Relaxed crystal structures

ScWC2 (I41/amd), relaxed in r2SCAN:
{"group": "I4_1/amd", "origin": 2, "cell": {"a": 4.421, "c": 8.968}, "sites": [["Sc", "4a", 0, 0.75, 0.125], ["W", "4b", 0, 0.25, 0.375], ["C", "8e", 0, 0.25, 0.1303]]}
